Relaxed structures from a DFT study of SiFI adsorbed on Ni-terminated δ-Ni2Si(100) (axes b < a < c)

They can include metastable forms and reference structures, such as a clean host or a free molecule. Learned potentials proposed many of the starting structures, and made any amorphous part.

A slab (FINi48Si25), relaxed in rev-vdW-DF2 with the first 32 atoms held:
75
Lattice="10.2355 0 0 -0.551 10.2207 0 0 0 22.5" pbc="T T F"
Ni 0.311 1.679 6
Ni 7.85 4.234 6
Ni 5.154 6.789 6
Ni 2.457 9.344 6
Ni 4.737 0.949 6.646
Ni 2.041 3.504 6.646
Ni 9.58 6.059 6.646
Ni 6.883 8.614 6.646
Si 9.008 0.055 6.872
Si 6.311 2.61 6.872
Si 3.615 5.165 6.872
Si 0.918 7.72 6.872
Si 2.542 1.332 7.232
Si -0.155 3.887 7.232
Si 7.384 6.443 7.232
Si 4.687 8.998 7.232
Ni 8.507 2.226 7.459
Ni 5.81 4.782 7.459
Ni 3.114 7.337 7.459
Ni 0.417 9.892 7.459
Ni 6.777 0.401 8.104
Ni 4.081 2.956 8.104
Ni 1.384 5.511 8.104
Ni 8.923 8.067 8.104
Ni 0.762 2.154 8.508
Ni 8.3 4.709 8.508
Ni 5.604 7.264 8.508
Ni 2.907 9.819 8.508
Ni 9.268 0.329 9.154
Ni 6.571 2.884 9.154
Ni 3.874 5.439 9.154
Ni 1.178 7.994 9.154
Si 4.989 1.225 9.324
Si 9.842 6.321 9.343
Si 7.137 8.88 9.303
Si 2.295 3.782 9.354
Si 8.751 2.483 9.735
Si 6.043 5.025 9.788
Si 3.346 7.576 9.79
Si 0.652 10.138 9.786
Ni 2.773 1.584 9.931
Ni 0.08 4.136 9.948
Ni 7.616 6.691 9.944
Ni 4.93 9.256 9.917
Ni 4.476 3.424 10.531
Ni 1.807 5.952 10.539
Ni 9.369 8.468 10.52
Ni 7.224 0.91 10.593
Ni 2.5 9.384 11.036
Ni 0.29 1.724 11.052
Ni 7.891 4.171 11.074
Ni 5.193 6.837 11.055
Ni 6.842 8.619 11.541
Ni 4.728 0.926 11.554
Ni 2.009 3.466 11.586
Ni 9.549 6.032 11.578
Si 9.022 0.041 11.907
Si 6.252 2.566 12.097
Ni 5.774 4.767 12.219
Ni 3.084 7.298 12.228
Si 4.629 8.991 12.245
Ni 0.416 9.847 12.227
Si 2.53 1.308 12.266
Si -0.186 3.851 12.281
Si 3.535 5.082 12.289
Si 7.382 6.384 12.251
Si 0.85 7.63 12.278
Ni 8.487 2.182 12.539
Ni 4.061 2.905 12.882
Ni 1.341 5.46 12.899
Ni 8.851 8.061 12.892
Ni 6.727 0.305 13.002
Si 7.193 8.844 14.059
I 7.928 1.467 14.977
F 6.442 8.184 15.325

A slab (FINi48Si25), relaxed in rev-vdW-DF2 with the first 32 atoms held:
75
Lattice="10.2355 0 0 -0.551 10.2207 0 0 0 22.5" pbc="T T F"
Ni 0.311 1.679 6
Ni 7.85 4.234 6
Ni 5.154 6.789 6
Ni 2.457 9.344 6
Ni 4.737 0.949 6.646
Ni 2.041 3.504 6.646
Ni 9.58 6.059 6.646
Ni 6.883 8.614 6.646
Si 9.008 0.055 6.872
Si 6.311 2.61 6.872
Si 3.615 5.165 6.872
Si 0.918 7.72 6.872
Si 2.542 1.332 7.232
Si -0.155 3.887 7.232
Si 7.384 6.443 7.232
Si 4.687 8.998 7.232
Ni 8.507 2.226 7.459
Ni 5.81 4.782 7.459
Ni 3.114 7.337 7.459
Ni 0.417 9.892 7.459
Ni 6.777 0.401 8.104
Ni 4.081 2.956 8.104
Ni 1.384 5.511 8.104
Ni 8.923 8.067 8.104
Ni 0.762 2.154 8.508
Ni 8.3 4.709 8.508
Ni 5.604 7.264 8.508
Ni 2.907 9.819 8.508
Ni 9.268 0.329 9.154
Ni 6.571 2.884 9.154
Ni 3.874 5.439 9.154
Ni 1.178 7.994 9.154
Si 5.003 1.207 9.35
Si 2.287 3.767 9.315
Si 9.83 6.336 9.353
Si 7.139 8.89 9.37
Si 3.362 7.599 9.742
Si 8.739 2.478 9.789
Si 6.059 5.037 9.755
Si 0.652 10.135 9.794
Ni 2.784 1.576 9.934
Ni 0.077 4.145 9.945
Ni 7.62 6.696 9.95
Ni 4.923 9.243 9.973
Ni 7.215 0.833 10.534
Ni 1.799 6.029 10.529
Ni 9.328 8.527 10.533
Ni 4.581 3.382 10.552
Ni 0.355 1.729 11.037
Ni 5.167 6.783 11.035
Ni 7.815 4.278 11.072
Ni 2.491 9.298 11.078
Ni 2.01 3.474 11.545
Ni 4.686 0.921 11.591
Ni 9.578 6.014 11.589
Ni 6.844 8.574 11.608
Si 3.585 5.103 11.819
Ni 8.49 2.198 12.213
Si 6.249 2.54 12.155
Si 0.862 7.667 12.177
Ni 0.381 9.881 12.216
Si 2.528 1.324 12.279
Si -0.162 3.867 12.307
Si 7.376 6.415 12.283
Si 4.656 8.969 12.327
Si 8.376 10.195 12.302
Ni 3.129 7.27 12.433
Ni 5.781 4.778 12.472
Ni 6.728 0.379 12.886
Ni 4.042 2.966 12.945
Ni 1.418 5.467 12.911
Ni 8.909 8.02 12.885
Si 2.866 6.216 14.383
I 4.898 4.442 14.935
F 2.753 6.899 15.839

A slab (FINi48Si25), relaxed in rev-vdW-DF2 with the first 32 atoms held:
75
Lattice="10.2355 0 0 -0.551 10.2207 0 0 0 22.5" pbc="T T F"
Ni 0.311 1.679 6
Ni 7.85 4.234 6
Ni 5.154 6.789 6
Ni 2.457 9.344 6
Ni 4.737 0.949 6.646
Ni 2.041 3.504 6.646
Ni 9.58 6.059 6.646
Ni 6.883 8.614 6.646
Si 9.008 0.055 6.872
Si 6.311 2.61 6.872
Si 3.615 5.165 6.872
Si 0.918 7.72 6.872
Si 2.542 1.332 7.232
Si -0.155 3.887 7.232
Si 7.384 6.443 7.232
Si 4.687 8.998 7.232
Ni 8.507 2.226 7.459
Ni 5.81 4.782 7.459
Ni 3.114 7.337 7.459
Ni 0.417 9.892 7.459
Ni 6.777 0.401 8.104
Ni 4.081 2.956 8.104
Ni 1.384 5.511 8.104
Ni 8.923 8.067 8.104
Ni 0.762 2.154 8.508
Ni 8.3 4.709 8.508
Ni 5.604 7.264 8.508
Ni 2.907 9.819 8.508
Ni 9.268 0.329 9.154
Ni 6.571 2.884 9.154
Ni 3.874 5.439 9.154
Ni 1.178 7.994 9.154
Si 2.302 3.777 9.345
Si 9.85 6.325 9.337
Si 7.129 8.883 9.268
Si 4.991 1.226 9.354
Si 8.732 2.477 9.785
Si 6.034 5.017 9.792
Si 3.334 7.575 9.794
Si 0.649 10.125 9.787
Ni 2.778 1.58 9.933
Ni 0.084 4.135 9.93
Ni 7.625 6.687 9.878
Ni 4.91 9.243 9.925
Ni 7.17 0.862 10.533
Ni 4.497 3.403 10.544
Ni 1.807 5.949 10.545
Ni 9.369 8.464 10.585
Ni 0.35 1.72 11.038
Ni 7.897 4.276 11.053
Ni 5.174 6.816 11.066
Ni 2.486 9.39 11.05
Ni 6.854 8.585 11.47
Ni 4.736 0.912 11.592
Ni 2.024 3.485 11.576
Ni 9.554 6.053 11.576
Si 8.985 0.031 11.901
Ni 5.793 4.735 12.233
Si 7.354 6.428 12.168
Ni 3.073 7.318 12.233
Si 2.533 1.317 12.258
Ni 8.48 2.213 12.252
Si 6.24 2.513 12.307
Si -0.167 3.874 12.259
Si 3.556 5.1 12.278
Si 0.828 7.649 12.299
Si 4.682 8.972 12.266
Ni 0.401 9.869 12.265
Ni 6.802 0.313 12.936
Ni 4.04 2.919 12.907
Ni 1.352 5.471 12.901
Ni 8.815 8.103 12.995
Si 7.8 9.803 14.31
F 9.202 0.419 15.401
I 8.151 7.416 15.4
